Relaxed surfaces of Ca2BiAsO6 (Cmc21)

Miller indices refer to the conventional cell with roughly a = 8.9 Å, b = 12.0 Å, c = 5.5 Å. A slab's termination, or an adsorbate's site, needn't be the most stable one. Unless it was free, the lattice is the bulk crystal's, which may come from another functional.

A (010) slab with H added as an adsorbate (As4Bi4Ca8HO24, net moment 1 μB), relaxed in r2SCAN with the first 28 atoms held:
41
Lattice="5.5525 0 0 0 8.8723 0 0 0 26.8193" pbc="T T F"
O 3.685 1.435 6.579
O 3.685 7.438 6.579
O 1.328 0 7.116
As 3.021 0 7.141
Ca 5.479 1.602 8.036
Ca 5.479 7.27 8.036
Bi 2.811 4.436 8.055
O 3.625 0 8.799
O 1.405 3.09 9.056
O 1.405 5.783 9.056
O 4.169 3.11 9.173
O 4.169 5.763 9.173
O 0.842 0 9.84
Bi 0.002 4.436 10.211
Ca 2.762 1.721 10.411
Ca 2.762 7.151 10.411
As 0.212 0 11.427
O 4.08 0 11.502
O 0.88 1.393 12.123
O 0.88 7.479 12.123
O 3.656 3.043 12.196
O 3.656 5.829 12.196
O 1.304 4.436 12.817
As 2.988 4.436 12.892
Ca 5.539 2.715 13.909
Ca 5.539 6.158 13.909
Bi 2.778 0 14.108
O 3.619 4.436 14.479
O 1.501 7.411 15.089
O 1.158 1.199 15.236
O 4.27 7.607 15.355
O 0.8 4.334 15.558
Ca 2.737 5.978 16.24
Ca 2.55 2.699 16.46
Bi 0.215 8.558 16.53
O 4.275 1.353 16.93
O 4.039 4.41 17.229
As 0.174 4.464 17.195
H 4.84 1.906 17.506
O 0.805 5.961 17.637
O 0.85 3.115 17.929

A (010) slab with H added as an adsorbate (As4Bi4Ca8HO24, net moment 0.7 μB), relaxed in r2SCAN with the first 28 atoms held:
41
Lattice="5.5525 0 0 0 8.8723 0 0 0 26.8193" pbc="T T F"
O 3.685 1.435 6.579
O 3.685 7.438 6.579
O 1.328 0 7.116
As 3.021 0 7.141
Ca 5.479 1.602 8.036
Ca 5.479 7.27 8.036
Bi 2.811 4.436 8.055
O 3.625 0 8.799
O 1.405 3.09 9.056
O 1.405 5.783 9.056
O 4.169 3.11 9.173
O 4.169 5.763 9.173
O 0.842 0 9.84
Bi 0.002 4.436 10.211
Ca 2.762 1.721 10.411
Ca 2.762 7.151 10.411
As 0.212 0 11.427
O 4.08 0 11.502
O 0.88 1.393 12.123
O 0.88 7.479 12.123
O 3.656 3.043 12.196
O 3.656 5.829 12.196
O 1.304 4.436 12.817
As 2.988 4.436 12.892
Ca 5.539 2.715 13.909
Ca 5.539 6.158 13.909
Bi 2.778 0 14.108
O 3.619 4.436 14.479
O 1.392 7.509 15.128
O 1.403 1.372 15.151
O 4.227 1.365 15.212
O 4.214 7.508 15.238
O 0.867 4.391 15.668
Ca 2.78 2.777 16.206
Bi 0.012 0 16.35
Ca 2.73 6.184 16.324
As 0.199 4.607 17.229
O 4.082 4.458 17.31
O 0.954 3.115 17.939
O 0.907 5.958 17.875
H 1.014 3.177 18.902
